Relaxed point defects in HfTiPd6 (P63/mmc)

Each is one defect in a periodic cell, named by the atoms that it adds and removes. Nearby atoms may have rearranged, and its site needn't be the most stable one. Unless it was free, the lattice is the bulk crystal's, which may come from another functional.

One interstitial S atom (Hf8Pd48STi8), relaxed in r2SCAN with the lattice free:
65
Lattice="0.0003 -0.0002 -9.194 -5.6137 -9.7233 0 -5.5908 9.71 0.0003" pbc="T T T"
Pd -5.628 -4.92 -9.153
Pd -4.198 -2.443 -9.153
Hf -0.016 -0.027 -9.18
Hf -8.398 4.813 -9.16
Pd -4.25 -7.35 -9.147
Pd -7.138 -2.397 -9.072
Pd -1.404 -2.421 -9.147
Ti -5.636 -6.569 -6.946
Pd -4.231 -4.075 -6.927
Pd -7.051 -4.047 -6.943
Pd -5.666 -1.647 -6.943
Ti -2.774 -1.612 -6.946
Pd -9.794 0.765 -6.884
Pd -7.039 0.793 -6.906
Pd -4.197 0.797 -6.912
Pd -1.433 0.791 -6.913
Pd -8.412 3.162 -6.906
Ti -5.614 3.206 -6.902
Pd -2.819 3.183 -6.912
Pd -6.975 5.65 -6.906
Pd -4.237 5.645 -6.906
Pd -5.59 8.046 -6.884
Ti -8.415 -1.66 -6.786
Pd -5.76 -5.086 -4.847
Pd -4.12 -2.245 -4.847
Hf -8.289 4.75 -4.715
Pd -7.009 -2.471 -4.631
Pd -8.416 -0.044 -4.597
Hf -5.619 -0.002 -4.625
Pd -2.786 0.028 -4.588
Pd -1.448 2.345 -4.588
Pd -9.805 2.351 -4.596
Pd -7.015 2.379 -4.6
Pd -4.229 2.406 -4.623
Pd -5.599 4.831 -4.6
Hf -2.839 4.814 -4.625
Pd -6.969 7.262 -4.596
Pd -4.201 7.257 -4.597
Hf -5.604 9.682 -4.593
S -4.492 -3.925 -3.325
Pd -5.645 -8.144 -2.286
Pd -7.004 -5.737 -2.318
Pd -8.448 -3.255 -2.314
Pd -9.797 -0.862 -2.298
Pd -7.05 -0.833 -2.314
Pd -4.178 -0.843 -2.318
Pd -1.415 -0.816 -2.286
Ti -8.395 1.56 -2.273
Pd -5.607 1.609 -2.313
Ti -2.797 1.579 -2.333
Pd -6.966 3.986 -2.306
Pd -4.228 3.998 -2.313
Ti -5.579 6.437 -2.273
Pd -4.181 -5.911 -2.193
Pd -2.616 -3.2 -2.193
Ti -5.927 -3.096 -1.882
Pd -8.439 -0.013 0
Hf -5.61 -0.017 -0.03
Pd -2.823 -0.015 -0.013
Pd -7.019 2.396 -0.007
Pd -4.221 2.401 -0.013
Pd -1.429 2.398 -0.013
Pd -5.615 4.827 -0.007
Hf -2.821 4.813 -0.03
Pd -4.239 7.261 0
